Relaxed crystal structures

Cr2GeO5 (P-3m1), relaxed in r2SCAN+U:
{"group": "P-3m1", "cell": {"a": 2.932, "c": 11.724}, "sites": [["Cr", "2d", "1/3", "2/3", 0.3887], ["Ge", "1a", 0, 0, 0], ["O", "1b", 0, 0, 0.5], ["O", "2d", "1/3", "2/3", 0.0795], ["O", "2d", "1/3", "2/3", 0.6838]]}

Cr2GeO5 (P-1), relaxed in r2SCAN+U:
{"group": "P-1", "cell": {"a": 7.448, "b": 8.275, "c": 5.819, "alpha": 90.73, "beta": 100.91, "gamma": 106}, "sites": [["Cr", "2i", 0.3177, 0.7037, 0.4556], ["Cr", "2i", 0.3001, 0.7001, 0.9509], ["Cr", "2i", 0.0987, 0.3882, 0.6422], ["Cr", "2i", 0.1033, 0.9116, 0.1579], ["Ge", "2i", 0.2972, 0.0618, 0.7067], ["Ge", "2i", 0.2932, 0.3346, 0.1884], ["O", "2i", 0.102, 0.1483, 0.1312], ["O", "2i", 0.1164, 0.6793, 0.1751], ["O", "2i", 0.2821, 0.4568, 0.9449], ["O", "2i", 0.2891, 0.9357, 0.9468], ["O", "2i", 0.1032, 0.1496, 0.6607], ["O", "2i", 0.1166, 0.6305, 0.6403], ["O", "2i", 0.2872, 0.4534, 0.4373], ["O", "2i", 0.2937, 0.9404, 0.4566], ["O", "2i", 0.5018, 0.2677, 0.2421], ["O", "2i", 0.5022, 0.237, 0.7577]]}

Cr2GeO5 (I41/amd), relaxed in r2SCAN+U:
{"group": "I4_1/amd", "origin": 2, "cell": {"a": 5.472, "c": 12.333}, "sites": [["Cr", "8c", 0, 0, 0], ["Ge", "4b", 0, 0.25, 0.375], ["O", "4a", 0, 0.75, 0.125], ["O", "16h", 0, 0.5178, 0.3005]]}

Cr2GeO5 (Cmcm), relaxed in r2SCAN+U:
{"group": "Cmcm", "cell": {"a": 3.833, "b": 9.465, "c": 9.488}, "sites": [["Ge", "4c", 0, 0.1867, 0.25], ["Cr", "8f", 0, 0.1443, 0.5629], ["O", "4c", 0, 0.746, 0.25], ["O", "8f", 0, 0.0522, 0.1169], ["O", "8f", 0, 0.3119, 0.0818]]}

Cr2GeO5 (P21/c), relaxed in r2SCAN+U:
{"group": "P2_1/c", "cell": {"a": 8.283, "b": 5.814, "c": 14.619, "beta": 106.49}, "sites": [["Cr", "4e", 0.7037, 0.3765, 0.1582], ["Cr", "4e", 0.7005, 0.8759, 0.1509], ["Cr", "4e", 0.3888, 0.6211, 0.0494], ["Cr", "4e", 0.9112, 0.129, 0.0516], ["Ge", "4e", 0.0618, 0.6264, 0.148], ["Ge", "4e", 0.3347, 0.1233, 0.1465], ["O", "4e", 0.148, 0.1085, 0.0514], ["O", "4e", 0.6793, 0.1435, 0.0582], ["O", "4e", 0.4566, 0.8789, 0.1415], ["O", "4e", 0.9362, 0.8715, 0.1446], ["O", "4e", 0.1502, 0.636, 0.0514], ["O", "4e", 0.6304, 0.6119, 0.058], ["O", "4e", 0.4545, 0.37, 0.1434], ["O", "4e", 0.9396, 0.3803, 0.1464], ["O", "4e", 0.2675, 0.1316, 0.2507], ["O", "4e", 0.2367, 0.6209, 0.2508]]}

Cr2GeO5 (P21/c), relaxed in r2SCAN+U:
{"group": "P2_1/c", "cell": {"a": 5.819, "b": 14.026, "c": 8.276, "beta": 90.72}, "sites": [["Cr", "4e", 0.3767, 0.1589, 0.6245], ["Cr", "4e", 0.8769, 0.15, 0.6249], ["Cr", "4e", 0.6178, 0.0494, 0.3636], ["Cr", "4e", 0.1322, 0.0517, 0.8857], ["Ge", "4e", 0.6335, 0.1483, 0.9869], ["Ge", "4e", 0.1162, 0.1469, 0.2607], ["O", "4e", 0.106, 0.051, 0.1226], ["O", "4e", 0.1461, 0.0581, 0.6501], ["O", "4e", 0.8755, 0.1411, 0.3859], ["O", "4e", 0.8757, 0.1446, 0.863], ["O", "4e", 0.6351, 0.0516, 0.1237], ["O", "4e", 0.6112, 0.0584, 0.6013], ["O", "4e", 0.3662, 0.1435, 0.3815], ["O", "4e", 0.3838, 0.147, 0.8669], ["O", "4e", 0.1191, 0.2506, 0.1397], ["O", "4e", 0.6347, 0.2513, 0.109]]}

Cr2GeO5 (Cc), relaxed in r2SCAN+U:
{"group": "Cc", "cell": {"a": 9.732, "b": 4.984, "c": 6.993, "beta": 111.33}, "sites": [["Cr", "4a", 0, 0.0047, 0], ["Cr", "4a", 0.3751, 0.0024, 0.7927], ["Ge", "4a", 0.6312, 0.9962, 0.2215], ["O", "4a", 0.9209, 0.3391, 0.0636], ["O", "4a", 0.0847, 0.6515, 0.9506], ["O", "4a", 0.3047, 0.3478, 0.8473], ["O", "4a", 0.6874, 0.67, 0.1612], ["O", "4a", 0.006, 0.7924, 0.2491]]}

Cr2GeO5 (P-1), relaxed in r2SCAN+U:
{"group": "P-1", "cell": {"a": 5.457, "b": 5.509, "c": 6.926, "alpha": 107.91, "beta": 108.26, "gamma": 53.97}, "sites": [["Cr", "1a", 0, 0, 0], ["Cr", "1b", 0, 0, 0.5], ["Cr", "2i", 0.3767, 0.3733, 0.2853], ["Ge", "2i", 0.6374, 0.6366, 0.2191], ["O", "2i", 0.5667, 0.2529, 0.0414], ["O", "2i", 0.2642, 0.5756, 0.5666], ["O", "2i", 0.9832, 0.6437, 0.845], ["O", "2i", 0.6553, 0.9596, 0.3464], ["O", "2i", 0.2142, 0.7981, 0.2518]]}

Cr2GeO5 (Pmmn), relaxed in r2SCAN+U:
{"group": "Pmmn", "origin": 2, "cell": {"a": 14.602, "b": 3.013, "c": 3.907}, "sites": [["Cr", "4f", 0.0588, 0.25, 0.7522], ["Ge", "2b", 0.25, 0.75, -0.0033], ["O", "4f", 0.0316, 0.25, 0.2509], ["O", "4f", 0.852, 0.25, 0.242], ["O", "2a", 0.25, 0.25, 0.2305]]}

Cr2GeO5 (P41), relaxed in r2SCAN+U:
{"group": "P4_1", "cell": {"a": 6.329, "c": 8.363}, "sites": [["Cr", "4a", 0.6884, 0.404, 0.25], ["Cr", "4a", 0.1229, 0.2016, 0.2628], ["Ge", "4a", 0.6922, 0.9056, 0.1322], ["O", "4a", 0.8039, 0.1067, 0.2644], ["O", "4a", 0.6174, 0.7037, 0.2606], ["O", "4a", 0.1773, 0.8902, 0.2468], ["O", "4a", -0.0034, 0.4845, 0.2666], ["O", "4a", 0.3982, 0.3104, 0.2282]]}

Ga2GeO5 (P-1), relaxed in r2SCAN+U:
{"group": "P-1", "cell": {"a": 7.45, "b": 8.224, "c": 5.854, "alpha": 90.01, "beta": 101.19, "gamma": 105.97}, "sites": [["Ga", "2i", 0.3261, 0.7039, 0.4579], ["Ga", "2i", 0.2956, 0.6986, 0.95], ["Ga", "2i", 0.1004, 0.3864, 0.6384], ["Ga", "2i", 0.1135, 0.918, 0.1675], ["Ge", "2i", 0.2975, 0.0646, 0.7082], ["Ge", "2i", 0.2916, 0.3324, 0.1881], ["O", "2i", 0.1026, 0.1439, 0.1273], ["O", "2i", 0.1227, 0.6849, 0.1815], ["O", "2i", 0.2766, 0.4574, 0.9467], ["O", "2i", 0.2872, 0.934, 0.9448], ["O", "2i", 0.1022, 0.1526, 0.6623], ["O", "2i", 0.121, 0.63, 0.6382], ["O", "2i", 0.286, 0.4483, 0.4355], ["O", "2i", 0.2964, 0.9452, 0.4617], ["O", "2i", 0.5036, 0.2683, 0.2437], ["O", "2i", 0.5038, 0.2402, 0.7582]]}

Ga2GeO5 (Pmmn), relaxed in r2SCAN+U:
{"group": "Pmmn", "origin": 2, "cell": {"a": 14.669, "b": 3.008, "c": 3.85}, "sites": [["Ga", "4f", 0.06, 0.25, 0.7489], ["Ge", "2b", 0.25, 0.75, -0.0061], ["O", "4f", 0.032, 0.25, 0.251], ["O", "4f", 0.8522, 0.25, 0.2454], ["O", "2a", 0.25, 0.25, 0.231]]}

Cr2GeO5 (P-1), relaxed in r2SCAN+U+rVV10:
{"group": "P-1", "cell": {"a": 7.422, "b": 8.246, "c": 5.801, "alpha": 90.77, "beta": 100.89, "gamma": 105.98}, "sites": [["Cr", "2i", 0.3178, 0.7037, 0.4557], ["Cr", "2i", 0.3001, 0.7002, 0.9509], ["Cr", "2i", 0.0987, 0.3882, 0.6423], ["Cr", "2i", 0.1036, 0.9117, 0.1578], ["Ge", "2i", 0.2975, 0.062, 0.7065], ["Ge", "2i", 0.2934, 0.3346, 0.1887], ["O", "2i", 0.101, 0.1484, 0.1323], ["O", "2i", 0.1158, 0.6783, 0.1741], ["O", "2i", 0.2835, 0.4568, 0.9444], ["O", "2i", 0.2906, 0.9365, 0.9481], ["O", "2i", 0.1024, 0.1492, 0.6594], ["O", "2i", 0.1159, 0.6311, 0.6408], ["O", "2i", 0.2886, 0.4537, 0.439], ["O", "2i", 0.295, 0.9407, 0.4557], ["O", "2i", 0.5013, 0.2658, 0.242], ["O", "2i", 0.5017, 0.2387, 0.7576]]}

Cr2GeO5 (P-1), relaxed in r2SCAN+U+rVV10:
{"group": "P-1", "cell": {"a": 5.441, "b": 5.495, "c": 6.905, "alpha": 107.83, "beta": 108.19, "gamma": 54.01}, "sites": [["Cr", "1a", 0, 0, 0], ["Cr", "1b", 0, 0, 0.5], ["Cr", "2i", 0.3765, 0.3733, 0.2855], ["Ge", "2i", 0.6376, 0.6368, 0.2192], ["O", "2i", 0.5665, 0.2522, 0.0415], ["O", "2i", 0.2633, 0.5755, 0.5665], ["O", "2i", 0.9828, 0.6437, 0.8458], ["O", "2i", 0.6548, 0.96, 0.3472], ["O", "2i", 0.2139, 0.7984, 0.2518]]}
